Relaxed point defects in Ca2Ga2O5 (Ima2)

Each is one defect in a periodic cell, named by the atoms that it adds and removes. Nearby atoms may have rearranged, and its site needn't be the most stable one. Unless it was free, the lattice is the bulk crystal's, which may come from another functional.

Cu in place of one Ga atom (Ca20CuGa19O50, charge +1, atomic moments summing to 0.9 μB), relaxed in r2SCAN:
90
Lattice="-7.292 2.785 8.027 7.292 2.785 8.027 -7.292 8.3551 -2.6757" pbc="T T T"
O -5.192 8.77 -0.263
O -2.036 3.148 -0.22
Cu -7.293 8.355 -0.084
O -7.067 7.029 1.228
O -7.51 9.671 1.24
O -0.212 1.386 1.313
O -3.639 7.666 2.046
O -5.258 5.201 2.425
O -2.056 5.175 2.422
Ca -8.857 8.203 2.642
Ca -5.726 8.509 2.636
Ca -1.572 2.936 2.65
Ca -1.562 8.499 2.663
Ga -3.648 5.958 2.843
O 0.204 4.177 3.931
O -0.206 6.914 3.946
O -7.084 6.95 3.898
O -7.503 9.776 3.901
O -3.644 6.253 4.717
O -10.931 10.455 4.723
O 2.04 2.403 5.091
O -5.238 3.173 5.113
O -2.038 3.152 5.088
O -9.343 7.957 5.098
O -5.24 8.743 5.093
O -2.041 8.735 5.124
Ga 0.018 2.813 5.283
Ca -5.723 5.415 5.326
Ca -1.568 5.412 5.336
Ca 1.573 5.726 5.336
Ga -0.015 8.332 5.264
Ga -7.29 8.36 5.251
Ca -5.728 10.991 5.344
Ca -8.861 5.715 5.354
Ca -1.572 10.988 5.359
Ga -3.642 2.39 5.525
Ga 3.642 3.175 5.523
Ga -3.648 7.96 5.52
Ga -10.928 8.75 5.521
O 0.213 4.177 6.62
O -7.083 6.985 6.589
O -0.203 7.012 6.632
O -7.499 9.732 6.592
O -7.497 4.135 6.664
O 0.207 9.767 6.65
O 3.639 3.471 7.395
O -3.653 7.666 7.394
O -10.927 9.033 7.399
O -5.249 5.182 7.798
O -2.051 5.19 7.771
O 2.054 5.963 7.784
O -5.246 10.75 7.777
O -2.1 10.723 7.766
O -9.337 11.529 7.777
Ga -7.272 5.582 7.928
Ga -7.294 11.139 7.949
Ca -5.721 2.932 8.032
Ca -1.562 2.945 8.008
Ga 0.002 5.577 7.96
Ca -8.848 8.191 8
Ca 1.573 8.202 8.006
Ca -5.727 8.508 8.005
Ca -1.57 8.501 8.008
Ga 3.642 5.174 8.201
Ga -3.646 5.963 8.2
Ga -10.912 10.727 8.205
Ga -3.671 11.55 8.21
O 0.209 4.215 9.31
O -7.081 6.917 9.284
O -0.211 6.955 9.304
O -7.503 9.755 9.283
O -7.084 12.495 9.323
O 3.634 4.89 10.079
O -3.639 6.255 10.073
O -3.655 11.823 10.078
O -2.04 8.74 10.442
O -5.239 8.736 10.463
Ga -7.294 8.345 10.614
Ga -0.02 8.331 10.643
Ca -5.724 5.421 10.676
Ca -1.567 5.414 10.705
Ca 1.556 5.727 10.698
Ca -5.73 10.979 10.698
Ga -3.639 7.961 10.87
O -0.213 6.983 12.004
O -7.082 12.547 12.01
O -3.641 7.667 12.745
O -2.054 5.175 13.146
O -5.251 10.769 13.168
Ga 0 5.56 13.32

Ni in place of one Ga atom (Ca20Ga19NiO50, charge -1, atomic moments summing to 2 μB), relaxed in r2SCAN:
90
Lattice="-7.292 2.785 8.027 7.292 2.785 8.027 -7.292 8.3551 -2.6757" pbc="T T T"
O -2.074 3.196 -0.277
O -5.18 8.751 -0.245
Ni -7.292 8.353 -0.08
O -0.211 1.484 1.251
O -7.078 6.928 1.301
O -3.632 7.654 2.046
O -5.22 5.16 2.445
O -2.049 5.161 2.439
Ca -8.827 8.206 2.583
Ca -5.755 8.497 2.582
Ca 1.526 2.585 2.659
Ca -1.55 2.9 2.672
Ca -1.56 8.517 2.668
Ga -3.636 5.952 2.855
O -0.216 6.94 3.936
O -0.213 1.423 3.978
O 0.213 4.219 3.951
O -7.068 6.936 3.951
O -7.498 9.774 3.954
O -3.639 6.252 4.731
O -10.958 10.459 4.738
O 2.066 2.393 5.131
O -5.241 3.178 5.082
O -2.071 3.187 5.14
O -9.343 7.97 5.081
O -5.237 8.741 5.126
O -2.065 8.754 5.083
Ga 0.004 2.791 5.281
Ca -5.73 5.414 5.337
Ca -1.557 5.415 5.336
Ca -8.853 5.73 5.322
Ca 1.559 5.717 5.34
Ga 0 8.343 5.263
Ga -7.292 8.354 5.258
Ca -5.727 10.978 5.322
Ca -1.542 10.995 5.425
Ga -3.663 2.397 5.54
Ga 3.659 3.173 5.533
Ga -3.642 7.963 5.526
Ga -10.935 8.738 5.513
O 0.215 4.149 6.625
O -7.516 4.152 6.615
O -7.084 6.986 6.611
O -0.22 6.958 6.608
O -7.504 9.711 6.623
O 0.212 9.657 6.601
O 3.661 3.469 7.409
O -3.628 7.672 7.404
O -10.925 9.026 7.392
O -5.226 5.179 7.759
O -2.055 5.166 7.797
O 2.052 5.968 7.774
O -2.114 10.741 7.78
O -5.263 10.753 7.792
O -9.323 11.523 7.774
Ga -7.295 5.58 7.935
Ga -0.001 5.569 7.95
Ga -7.294 11.139 7.945
Ca -1.56 2.927 8.002
Ca -8.843 8.201 8.015
Ca 1.552 8.233 8.018
Ca -5.726 8.505 8
Ca -1.525 8.552 8.015
Ca -5.751 2.934 8.099
Ga 3.643 5.185 8.192
Ga -3.643 5.964 8.204
Ga -10.909 10.736 8.194
Ga -3.675 11.541 8.2
O 0.221 4.189 9.285
O -0.208 6.915 9.306
O -7.076 6.968 9.277
O -7.513 9.781 9.301
O 3.635 4.893 10.069
O -3.663 6.248 10.081
O -3.654 11.835 10.078
O -2.064 8.736 10.47
O -5.237 8.754 10.451
Ga 0.003 8.346 10.633
Ga -7.289 8.353 10.619
Ca -1.565 5.417 10.684
Ca 1.552 5.721 10.686
Ca -5.736 10.99 10.686
Ga -3.656 7.955 10.877
O 0.209 4.159 11.967
O -0.214 6.986 11.975
O -7.072 12.555 11.965
O -3.649 7.667 12.757
O -2.057 5.177 13.097
O -5.222 10.727 13.109
Ga 0 5.569 13.309

Ni in place of one Ga atom (Ca20Ga19NiO50, charge +1), relaxed in r2SCAN:
90
Lattice="-7.292 2.785 8.027 7.292 2.785 8.027 -7.292 8.3551 -2.6757" pbc="T T T"
O -2.033 3.154 -0.227
O -5.355 8.699 -0.19
Ni -7.293 8.354 -0.085
O -7.074 7.026 1.223
O -7.507 9.676 1.233
O -0.207 1.376 1.305
O -3.658 7.671 2.05
O -5.259 5.197 2.424
O -2.059 5.186 2.416
Ca -1.56 2.941 2.648
Ca -8.84 8.202 2.636
Ca -5.744 8.51 2.631
Ca -1.571 8.498 2.658
Ga -3.654 5.96 2.846
O 0.202 4.181 3.932
O -7.09 6.943 3.906
O -0.214 6.922 3.94
O -7.501 9.777 3.91
O -3.644 6.253 4.72
O -10.941 10.46 4.724
O 2.044 2.404 5.088
O -5.238 3.163 5.102
O -2.038 3.155 5.091
O -9.34 7.969 5.116
O -5.241 8.741 5.095
O -2.045 8.747 5.137
Ga 0.014 2.807 5.282
Ca -5.725 5.41 5.324
Ca -1.565 5.413 5.336
Ca -8.855 5.722 5.347
Ca 1.57 5.727 5.334
Ga -0.014 8.339 5.261
Ga -7.282 8.361 5.254
Ca -5.719 10.99 5.342
Ca -1.552 10.997 5.339
Ga -3.64 2.39 5.525
Ga 3.644 3.175 5.521
Ga -3.649 7.96 5.522
Ga -10.935 8.752 5.516
O -7.489 4.141 6.648
O 0.216 4.173 6.622
O -7.075 6.988 6.595
O -0.199 7.013 6.629
O -7.488 9.74 6.604
O 0.202 9.772 6.646
O 3.65 3.468 7.396
O -3.645 7.669 7.4
O -10.952 9.039 7.396
O -5.244 5.174 7.812
O -2.051 5.189 7.772
O 2.055 5.953 7.797
O -5.17 10.739 7.769
O -1.938 10.792 7.839
O -9.413 11.537 7.768
Ga -7.272 5.58 7.929
Ga -7.293 11.138 7.945
Ca -5.74 2.925 8.015
Ca -1.566 2.942 8.009
Ga -0.001 5.575 7.955
Ca -8.856 8.199 7.996
Ca 1.559 8.196 8.002
Ca -5.721 8.51 8.008
Ca -1.554 8.504 8.005
Ga 3.651 5.173 8.197
Ga -3.643 5.965 8.204
Ga -10.978 10.72 8.213
Ga -3.606 11.555 8.217
O 0.197 4.202 9.31
O -7.085 6.918 9.287
O -0.212 6.949 9.301
O -7.494 9.764 9.277
O -7.09 12.488 9.306
O 3.659 4.882 10.075
O -3.648 6.248 10.08
O -3.638 11.818 10.082
O -2.045 8.739 10.435
O -5.241 8.735 10.465
Ga -7.294 8.349 10.614
Ga -0.017 8.333 10.638
Ca -5.74 5.416 10.679
Ca -1.572 5.41 10.7
Ca 1.564 5.721 10.688
Ca -5.726 10.981 10.69
Ga -3.64 7.959 10.873
O -0.213 6.979 11.993
O -7.087 12.548 11.994
O -3.639 7.67 12.749
O -2.052 5.175 13.143
O -5.254 10.769 13.158
Ga -0.003 5.56 13.307

Ni in place of one Ga atom (Ca20Ga19NiO50, charge -3), loosely relaxed in r2SCAN:
90
Lattice="-7.292 2.785 8.027 7.292 2.785 8.027 -7.292 8.3551 -2.6757" pbc="T T T"
O -2.07 3.213 -0.276
O -5.302 8.729 -0.174
Ga -7.413 8.33 -0.11
O -0.403 1.387 1.255
O -7.137 6.98 1.272
O -7.569 9.707 1.252
O -3.645 7.726 1.997
O -5.202 5.212 2.358
O -2.088 5.212 2.354
Ga -7.22 5.561 2.619
Ga -0.068 5.561 2.62
Ca -8.876 8.152 2.644
Ca -5.755 8.535 2.578
Ca -1.586 2.965 2.662
Ga -3.644 6.026 2.813
O 0.253 4.153 3.892
O -7.065 6.924 3.946
O -7.604 9.777 3.907
O -0.229 6.917 3.952
O -3.646 6.35 4.638
O -10.936 10.36 4.673
O -5.273 8.76 4.968
O -2.019 8.759 4.966
O -5.218 3.244 5.066
O -2.073 3.246 5.059
O -9.34 7.928 5.081
Ga -0.028 2.797 5.234
Ga -7.279 8.382 5.246
Ga -0.013 8.382 5.246
Ca -5.715 10.984 5.155
Ca -1.575 10.983 5.159
O 1.987 2.413 5.323
Ga 3.647 3.224 5.278
Ca -8.765 5.722 5.332
Ca 1.473 5.722 5.331
Ga -3.644 2.433 5.52
Ga -3.646 8.07 5.463
Ga -10.937 8.687 5.498
Ca -5.554 5.486 5.62
Ca -1.739 5.487 5.623
O -7.44 4.181 6.592
O 0.145 4.186 6.589
O -7.088 7.032 6.627
O -0.205 7.036 6.631
O -7.534 9.754 6.578
O 0.244 9.759 6.573
O -3.646 7.78 7.252
O 3.648 3.475 7.35
O -10.937 9.077 7.36
O 2.071 5.998 7.751
O -5.208 10.64 7.83
O -2.084 10.637 7.823
Ga -7.171 11.115 7.917
O -9.281 11.513 7.853
Ca -5.664 3.009 8.047
Ni -3.645 5.303 7.962
Ga -7.388 5.571 7.974
Ga 0.097 5.571 7.976
Ca -8.825 8.253 7.983
Ca 1.533 8.253 7.981
Ca -1.624 3.01 8.051
Ga 3.647 5.149 8.129
O -5.472 5.288 8.076
O -1.82 5.289 8.084
Ca -5.618 8.333 8.096
Ca -1.676 8.329 8.101
Ga -10.938 10.804 8.143
Ga -3.645 11.502 8.165
O 0.405 4.168 9.278
O -7.209 6.966 9.303
O -0.078 6.962 9.307
O -7.447 9.77 9.303
O -7.016 12.497 9.275
O 3.647 4.85 10.031
O -3.645 11.862 10.044
Ca -5.693 5.437 10.493
Ca -1.596 5.437 10.5
O -5.204 8.659 10.494
O -2.089 8.657 10.493
Ca -8.827 11.319 10.606
Ca 1.589 5.75 10.689
Ca -5.707 10.939 10.671
Ga -3.647 7.918 11.112
O -3.646 6.064 11.176
O -0.246 6.945 11.925
O -6.981 12.557 11.93
O -3.646 7.906 13.03
O -5.245 10.714 13.112
O -1.987 5.197 13.344
Ga 0.028 5.582 13.262

Ni in place of one Ga atom (Ca20Ga19NiO50, charge -2, atomic moments summing to 1 μB), loosely relaxed in r2SCAN:
90
Lattice="-7.292 2.785 8.027 7.292 2.785 8.027 -7.292 8.3551 -2.6757" pbc="T T T"
O -2.066 3.21 -0.259
O -5.27 8.731 -0.241
Ga -7.394 8.335 -0.112
O -0.365 1.381 1.246
O -7.547 9.712 1.244
O -7.124 6.984 1.265
O -3.646 7.702 2.004
O -5.224 5.204 2.381
O -2.067 5.204 2.377
Ca -8.866 8.158 2.64
Ca -5.748 8.516 2.599
Ca -1.574 2.958 2.651
Ga -3.645 5.993 2.806
O 0.238 4.17 3.907
O -7.077 6.925 3.941
O -0.215 6.917 3.947
O -7.564 9.766 3.908
O -3.646 6.283 4.651
O -10.937 10.468 4.721
O -5.257 8.731 5.015
O -2.034 8.731 5.01
O -5.22 3.22 5.097
O -2.071 3.223 5.091
O -9.35 7.966 5.072
Ga 0.004 2.787 5.234
Ga -0.007 8.372 5.25
Ca -5.685 10.975 5.17
Ca -1.605 10.974 5.176
O 1.999 2.392 5.296
Ga 3.647 3.217 5.257
Ga -7.284 8.373 5.25
Ca -8.801 5.74 5.351
Ca 1.51 5.74 5.351
Ga -3.644 2.41 5.523
Ca -5.665 5.457 5.465
Ca -1.627 5.459 5.47
Ga -3.645 7.994 5.463
Ga -10.937 8.746 5.501
O -7.471 4.165 6.592
O 0.178 4.171 6.588
O -7.093 7.013 6.615
O -0.197 7.018 6.621
O -7.51 9.733 6.591
O 0.221 9.74 6.584
O 3.649 3.486 7.332
O -3.643 7.694 7.284
O -10.938 9.057 7.372
O 2.067 5.994 7.771
O -5.206 10.658 7.817
O -2.087 10.656 7.808
O -9.314 11.516 7.783
Ni -3.648 5.791 7.871
Ga -7.189 11.119 7.915
Ca -5.752 2.972 8.013
Ca -1.538 2.971 8.017
O -5.426 5.239 8
O -1.867 5.24 7.998
Ga -7.362 5.567 7.961
Ga 0.07 5.567 7.962
Ca -8.831 8.24 7.991
Ca 1.539 8.238 7.989
Ga 3.648 5.149 8.139
Ca -5.648 8.376 8.057
Ca -1.642 8.375 8.062
Ga -10.938 10.777 8.154
Ga -3.644 11.513 8.177
O 0.365 4.16 9.268
O -7.171 6.962 9.292
O -0.119 6.956 9.298
O -7.459 9.775 9.298
O 3.647 4.858 10.046
O -3.644 11.845 10.064
Ca -5.702 5.427 10.499
Ca -1.59 5.427 10.506
O -5.205 8.669 10.472
O -2.088 8.668 10.47
Ga -7.316 8.345 10.634
Ga 0.027 8.346 10.633
Ca -8.835 11.299 10.628
Ca 1.576 5.743 10.676
Ca -5.716 10.944 10.665
O -3.647 6.062 11.136
Ga -3.646 7.916 11.08
O 0.254 4.149 11.94
O -0.231 6.964 11.942
O -7.021 12.544 11.929
O -3.646 7.894 13.001
O -5.234 10.752 13.103
O -1.998 5.176 13.314
Ga -0.004 5.572 13.261

Ni in place of one Ga atom (Ca20Ga19NiO50, atomic moments summing to 1 μB), relaxed in r2SCAN:
90
Lattice="-7.292 2.785 8.027 7.292 2.785 8.027 -7.292 8.3551 -2.6757" pbc="T T T"
O -5.172 8.752 -0.251
O -2.047 3.153 -0.227
Ni -7.293 8.353 -0.081
O -7.087 7.016 1.242
O -7.497 9.691 1.242
O -0.194 1.394 1.299
O -3.621 7.66 2.05
O -5.245 5.201 2.423
O -2.053 5.155 2.435
Ca -8.85 8.21 2.603
Ca -5.732 8.497 2.6
Ca -1.562 2.902 2.654
Ca -1.555 8.509 2.668
Ga -3.638 5.955 2.848
O 0.21 4.183 3.935
O -7.076 6.948 3.912
O -0.207 6.923 3.946
O -7.5 9.774 3.914
O -3.64 6.25 4.724
O -10.937 10.459 4.728
O 2.05 2.396 5.106
O -5.234 3.182 5.099
O -2.044 3.152 5.101
O -9.346 7.958 5.085
O -5.239 8.739 5.104
O -2.051 8.745 5.108
Ga -7.293 8.356 5.249
Ga 0.015 2.792 5.271
Ca -5.73 5.419 5.333
Ca -1.559 5.406 5.334
Ca -8.854 5.719 5.342
Ca 1.563 5.729 5.335
Ga -0.014 8.349 5.273
Ca -5.733 10.983 5.333
Ca -1.567 10.996 5.402
Ga -3.65 2.39 5.529
Ga 3.647 3.175 5.526
Ga -3.645 7.96 5.522
Ga -10.928 8.749 5.521
O -7.506 4.141 6.648
O 0.213 4.166 6.617
O -7.09 6.981 6.599
O -0.215 7.003 6.624
O -7.504 9.72 6.601
O 0.194 9.747 6.65
O 3.641 3.471 7.4
O -3.647 7.667 7.398
O -10.914 9.027 7.399
O -5.239 5.18 7.785
O -2.052 5.181 7.779
O 2.054 5.977 7.773
O -2.122 10.739 7.772
O -5.27 10.75 7.786
O -9.316 11.526 7.777
Ga -7.279 5.568 7.939
Ga -7.293 11.139 7.947
Ca -1.556 2.941 8.004
Ga 0.003 5.58 7.952
Ca -8.843 8.186 8.007
Ca 1.563 8.232 8.007
Ca -5.732 8.505 8
Ca -1.564 8.543 8.01
Ca -5.728 2.929 8.078
Ga 3.635 5.179 8.2
Ga -3.643 5.964 8.202
Ga -10.9 10.734 8.2
Ga -3.684 11.54 8.203
O 0.219 4.214 9.298
O -7.078 6.922 9.286
O -0.209 6.952 9.3
O -7.511 9.759 9.292
O -7.081 12.505 9.313
O 3.621 4.893 10.077
O -3.644 6.253 10.077
O -3.668 11.826 10.08
O -5.239 8.741 10.46
O -2.049 8.742 10.454
Ga -7.293 8.343 10.618
Ga -0.012 8.35 10.63
Ca -5.729 5.378 10.679
Ca -1.561 5.416 10.697
Ca 1.552 5.736 10.697
Ca -5.739 10.981 10.697
Ga -3.644 7.959 10.874
O -0.209 6.99 11.991
O -7.077 12.552 11.998
O -3.646 7.67 12.752
O -2.057 5.179 13.124
O -5.246 10.766 13.16
Ga 0.003 5.566 13.319

Zn in place of one Ga atom (Ca20Ga19O50Zn, charge -1), relaxed in r2SCAN:
90
Lattice="-7.292 2.785 8.027 7.292 2.785 8.027 -7.292 8.3551 -2.6757" pbc="T T T"
O -5.245 8.73 -0.253
O -2.062 3.183 -0.248
Ga -7.31 8.346 -0.085
O -0.257 1.403 1.27
O -7.084 6.986 1.269
O -7.511 9.717 1.265
O -3.646 7.67 2.036
O -5.231 5.182 2.417
O -2.061 5.182 2.415
Ca -5.729 8.506 2.645
Ca -1.557 2.942 2.655
Ca -8.852 8.198 2.657
Ga -3.646 5.966 2.848
O 0.21 4.196 3.935
O -7.075 6.935 3.944
O -0.216 6.934 3.944
O -7.508 9.773 3.931
O -3.646 6.262 4.714
O -10.938 10.461 4.724
O 2.062 2.386 5.087
O -5.235 3.185 5.11
O -2.056 3.185 5.107
O -9.348 7.974 5.091
O -5.239 8.749 5.053
O -2.052 8.748 5.051
Ga 0.019 2.785 5.258
Ca -8.844 5.732 5.329
Ca 1.553 5.732 5.33
Ga -7.281 8.361 5.262
Ga -0.009 8.36 5.262
Ca -5.725 10.981 5.331
Ca -1.566 10.98 5.33
Ca -5.714 5.427 5.388
Ca -1.577 5.427 5.387
Ga -3.645 2.398 5.524
Ga 3.647 3.181 5.51
Ga -3.645 7.981 5.519
Ga -10.937 8.75 5.518
O -7.558 4.139 6.605
O 0.268 4.14 6.605
O -7.104 6.999 6.614
O -0.186 6.999 6.614
O -7.492 9.724 6.611
O 0.201 9.725 6.609
O 3.647 3.462 7.396
O -3.645 7.749 7.36
O -10.937 9.037 7.393
O -5.347 5.17 7.787
O -1.946 5.169 7.78
O 2.063 5.966 7.784
O -5.232 10.725 7.798
O -2.06 10.723 7.796
O -9.338 11.515 7.773
Ga -7.288 5.558 7.945
Ga -0.004 5.557 7.944
Ga -7.274 11.131 7.942
Ca -5.736 2.949 8.006
Ca -1.555 2.948 8.006
Ca -8.839 8.203 8.004
Ca 1.549 8.201 8.003
Ca -5.697 8.46 8.033
Ca -1.593 8.458 8.033
Ga 3.648 5.173 8.193
Zn -3.645 5.932 8.203
Ga -10.938 10.747 8.189
Ga -3.645 11.519 8.2
O 0.255 4.187 9.296
O -7.108 6.942 9.296
O -0.185 6.94 9.296
O -7.499 9.773 9.297
O -7.072 12.504 9.291
O 3.647 4.871 10.073
O -3.645 11.831 10.076
O -3.645 6.237 10.201
O -5.236 8.744 10.484
O -2.055 8.744 10.482
Ca -5.716 5.414 10.638
Ca -1.575 5.415 10.641
Ga -7.297 8.354 10.627
Ga 0.007 8.353 10.626
Ca 1.558 5.727 10.68
Ca -5.731 10.983 10.684
Ca -8.854 11.29 10.673
Ga -3.645 7.942 10.911
O -0.208 6.982 11.962
O -7.076 12.556 11.958
O -3.645 7.701 12.806
O -2.062 5.169 13.111
O -5.235 10.759 13.121
Ga -0.017 5.57 13.285

Zn in place of one Ga atom (Ca20Ga19O50Zn, charge +1), relaxed in r2SCAN:
90
Lattice="-7.292 2.785 8.027 7.292 2.785 8.027 -7.292 8.3551 -2.6757" pbc="T T T"
O -5.143 8.8 -0.279
O -2.049 3.166 -0.228
Zn -7.316 8.351 -0.069
O -0.23 1.422 1.301
O -7.07 6.989 1.27
O -7.516 9.713 1.282
O -3.639 7.659 2.039
O -5.258 5.185 2.439
O -2.06 5.172 2.432
Ca -8.885 8.197 2.635
Ca -5.711 8.515 2.63
Ca -1.593 2.936 2.668
Ca -1.574 8.502 2.661
Ga -3.652 5.959 2.843
O 0.2 4.2 3.942
O -0.211 6.922 3.94
O -7.075 6.956 3.9
O -7.516 9.773 3.909
O -3.653 6.257 4.717
O -10.937 10.453 4.725
O 2.036 2.41 5.112
O -5.247 3.179 5.122
O -2.05 3.165 5.106
O -9.35 7.954 5.08
O -2.048 8.731 5.106
O -5.246 8.752 5.097
Ga 0.013 2.824 5.288
Ca -5.72 5.413 5.334
Ca -1.58 5.417 5.337
Ga -0.023 8.322 5.269
Ga -7.296 8.356 5.252
Ca -8.878 5.715 5.359
Ca 1.569 5.723 5.354
Ca -5.73 10.998 5.353
Ca -1.596 10.98 5.393
Ga -3.653 2.392 5.53
Ga 3.64 3.178 5.533
Ga -3.654 7.963 5.517
Ga -10.933 8.746 5.521
O 0.207 4.171 6.634
O -7.092 6.988 6.586
O -0.217 6.991 6.63
O -7.515 9.726 6.579
O 0.204 9.725 6.638
O -7.517 4.134 6.674
O 3.635 3.476 7.402
O -3.661 7.662 7.388
O -10.925 9.037 7.394
O -5.26 5.189 7.784
O -2.063 5.185 7.779
O 2.049 5.967 7.785
O -2.161 10.694 7.768
O -5.296 10.762 7.787
O -9.301 11.522 7.795
Ga -7.282 5.587 7.936
Ca -1.577 2.952 8.018
Ga -0.008 5.577 7.966
Ca -8.862 8.2 8.012
Ca 1.581 8.203 8.016
Ca -5.727 8.516 8.006
Ca -1.596 8.504 8.027
Ga -7.3 11.145 7.955
Ca -5.708 2.941 8.074
Ga 3.637 5.18 8.206
Ga -3.657 5.962 8.2
Ga -10.904 10.75 8.189
Ga -3.697 11.531 8.2
O 0.21 4.222 9.318
O -7.079 6.934 9.28
O -0.22 6.939 9.318
O -7.514 9.751 9.278
O -7.087 12.498 9.347
O 3.625 4.887 10.078
O -3.644 6.262 10.07
O -3.671 11.831 10.077
O -5.241 8.745 10.454
O -2.044 8.733 10.469
Ga -7.296 8.347 10.615
Ga -0.022 8.321 10.649
Ca -5.711 5.41 10.688
Ca -1.579 5.413 10.716
Ca 1.558 5.717 10.71
Ca -5.729 10.981 10.709
Ga -3.649 7.962 10.876
O -0.222 6.984 12.019
O -7.077 12.553 12.021
O -3.653 7.666 12.75
O -2.061 5.175 13.148
O -5.251 10.756 13.164
Ga -0.004 5.564 13.332

Zn in place of one Ga atom (Ca20Ga19O50Zn, atomic moments summing to 0.9 μB), relaxed in r2SCAN:
90
Lattice="-7.292 2.785 8.027 7.292 2.785 8.027 -7.292 8.3551 -2.6757" pbc="T T T"
O -5.13 8.8 -0.292
O -2.057 3.18 -0.244
Zn -7.288 8.355 -0.072
O -0.22 1.448 1.283
O -7.064 6.974 1.284
O -3.634 7.66 2.042
O -5.239 5.176 2.441
O -2.053 5.17 2.436
Ca -8.857 8.201 2.633
Ca -5.722 8.51 2.636
Ca -1.571 2.926 2.669
Ca -1.56 8.505 2.666
Ga -3.643 5.958 2.848
O 0.209 4.201 3.944
O -7.074 6.95 3.923
O -0.206 6.926 3.946
O -7.503 9.777 3.932
O -0.218 1.38 3.967
O -3.645 6.254 4.723
O -10.938 10.453 4.728
O 2.052 2.404 5.118
O -5.24 3.18 5.112
O -2.056 3.175 5.112
O -9.347 7.959 5.082
O -5.237 8.747 5.106
O -2.05 8.734 5.097
Ga 0.01 2.806 5.283
Ca -5.726 5.416 5.337
Ca -1.564 5.419 5.339
Ca -8.859 5.721 5.347
Ca 1.567 5.719 5.343
Ga -0.005 8.334 5.269
Ga -7.296 8.357 5.262
Ca -5.73 10.989 5.341
Ca -1.572 10.982 5.4
Ga -3.651 2.392 5.53
Ga 3.652 3.177 5.532
Ga -3.646 7.962 5.523
Ga -10.932 8.743 5.522
O 0.211 4.162 6.626
O -7.087 6.983 6.598
O -0.215 6.983 6.625
O -7.508 9.716 6.606
O 0.217 9.699 6.627
O -7.513 4.14 6.651
O 3.647 3.473 7.404
O -3.646 7.664 7.396
O -10.921 9.033 7.398
O -2.163 10.696 7.741
O -5.243 5.189 7.773
O -2.055 5.178 7.788
O 2.055 5.966 7.777
O -5.288 10.76 7.792
O -9.299 11.522 7.786
Ga -7.288 5.583 7.938
Ca -1.562 2.939 8.013
Ga 0.001 5.574 7.959
Ca -8.847 8.204 8.018
Ca 1.574 8.209 8.02
Ca -5.728 8.51 8.003
Ca -1.568 8.521 8.017
Ga -7.294 11.14 7.954
Ca -5.72 2.943 8.067
Ga 3.643 5.181 8.203
Ga -3.647 5.961 8.202
Ga -10.897 10.748 8.19
Ga -3.689 11.531 8.195
O 0.219 4.209 9.301
O -7.075 6.948 9.281
O -0.209 6.937 9.31
O -7.51 9.767 9.3
O -7.081 12.509 9.32
O 3.63 4.892 10.077
O -3.643 6.259 10.074
O -3.657 11.831 10.073
O -5.234 8.748 10.457
O -2.048 8.738 10.464
Ga -0.01 8.336 10.642
Ga -7.289 8.351 10.62
Ca -5.725 5.404 10.683
Ca -1.565 5.413 10.702
Ca 1.556 5.718 10.705
Ca -5.731 10.987 10.695
Ga -3.646 7.961 10.876
O -0.215 6.988 11.998
O -7.074 12.552 11.998
O -3.645 7.667 12.752
O -2.056 5.175 13.129
O -5.236 10.745 13.143
Ga -0.001 5.566 13.323

Zn in place of one Ga atom (Ca20Ga19O50Zn, charge +2, atomic moments summing to 0.9 μB), loosely relaxed in r2SCAN:
90
Lattice="-7.292 2.785 8.027 7.292 2.785 8.027 -7.292 8.3551 -2.6757" pbc="T T T"
O -2.079 3.213 -0.298
O -5.236 8.776 -0.256
Ga -7.278 8.385 -0.069
Ca -5.7 5.49 -0.017
O -0.141 1.465 1.264
O -7.083 6.996 1.272
O -7.462 9.724 1.303
O -3.642 7.697 2.019
O -5.242 5.174 2.393
O -2.045 5.176 2.395
Ca -1.575 2.933 2.723
Ca -8.856 8.211 2.689
Ca -5.714 8.539 2.687
Ca -1.569 8.539 2.687
Ca 1.554 2.654 2.78
Ga -3.644 5.982 2.791
O -7.066 6.949 3.941
O -0.219 6.948 3.94
O 0.181 4.211 3.963
O -7.532 9.79 3.98
O -3.643 6.325 4.644
O -10.935 10.349 4.682
O -5.225 3.136 5.05
O -2.061 3.135 5.046
O -5.252 8.765 5.098
O -2.031 8.765 5.095
O 2.02 2.477 5.237
O -9.308 7.938 5.168
Ga -0.056 2.802 5.311
Ca -5.666 5.416 5.278
Ca -1.62 5.414 5.276
Ca -8.82 5.718 5.285
Ca 1.536 5.717 5.285
Ga -7.264 8.342 5.294
Ga -0.019 8.344 5.293
Ca -5.739 10.977 5.331
Ca -1.544 10.976 5.328
Ga -3.642 2.361 5.514
Ga -3.641 8.001 5.502
Ga -10.934 8.684 5.529
Ga 3.65 3.222 5.594
O -6.967 6.949 6.646
O -0.319 6.952 6.645
O -7.5 9.724 6.64
O 0.215 9.725 6.64
O -7.289 4.205 6.675
O 0 4.208 6.675
O -4.385 4.779 7.332
O -2.91 4.774 7.326
O -3.64 7.838 7.375
O -10.934 9.075 7.391
O 3.65 3.48 7.47
O 2.084 5.998 7.73
O -5.259 10.828 7.763
O -2.023 10.831 7.757
O -9.338 11.562 7.768
Ca -5.68 2.896 8.041
Ca -1.605 2.9 8.04
Ga -7.504 5.62 7.96
Ga 0.217 5.62 7.961
Ca -8.876 8.273 8.012
Ca -5.72 8.582 8.014
Ca -1.56 8.588 8.012
Ga -7.293 11.171 7.957
Ga 3.649 5.184 8.218
Ga -10.933 10.786 8.184
Ga -3.641 11.56 8.184
Zn -3.631 6.281 8.403
O 0.157 4.249 9.291
O -7.01 6.921 9.283
O -0.282 6.919 9.282
O -7.493 9.782 9.298
O -7.114 12.511 9.329
O 3.649 4.932 10.076
O -3.642 11.796 10.057
O -3.641 6.23 10.267
O -5.243 8.742 10.512
O -2.042 8.744 10.51
Ga -7.293 8.355 10.615
Ga 0.008 8.356 10.615
Ca -5.72 10.997 10.714
Ca -1.546 5.437 10.81
Ca 1.581 5.717 10.751
Ga -3.641 7.985 10.956
O -0.173 6.996 11.99
O -7.044 12.574 12.005
O -3.642 7.711 12.828
O -5.269 10.723 13.2
O -2.014 5.259 13.26
Ga 0.062 5.586 13.339
